Relaxed crystal structures

Tl3GaF6 (Fm-3m), relaxed in r2SCAN:
{"group": "Fm-3m", "cell": {"a": 8.984}, "sites": [["Tl", "8c", 0.25, 0.25, 0.25], ["Tl", "4a", 0, 0, 0], ["Ga", "4b", 0.5, 0.5, 0.5], ["F", "24e", 0.2894, 0, 0]]}

NaGa2AlF6 (Fm-3m), relaxed in r2SCAN:
{"group": "Fm-3m", "cell": {"a": 8.1}, "sites": [["Ga", "8c", 0.25, 0.25, 0.25], ["Na", "4a", 0, 0, 0], ["Al", "4b", 0.5, 0.5, 0.5], ["F", "24e", 0.2761, 0, 0]]}

Cs2NaGaF6 (Fm-3m), relaxed in r2SCAN:
{"group": "Fm-3m", "cell": {"a": 8.676}, "sites": [["Cs", "8c", 0.25, 0.25, 0.25], ["Na", "4a", 0, 0, 0], ["Ga", "4b", 0.5, 0.5, 0.5], ["F", "24e", 0.279, 0, 0]]}

Pb2GaF7 (Fm-3m), relaxed in r2SCAN:
{"group": "Fm-3m", "cell": {"a": 8.383}, "sites": [["Pb", "8c", 0.25, 0.25, 0.25], ["F", "4a", 0, 0, 0], ["Ga", "4b", 0.5, 0.5, 0.5], ["F", "24e", 0.2795, 0, 0]]}
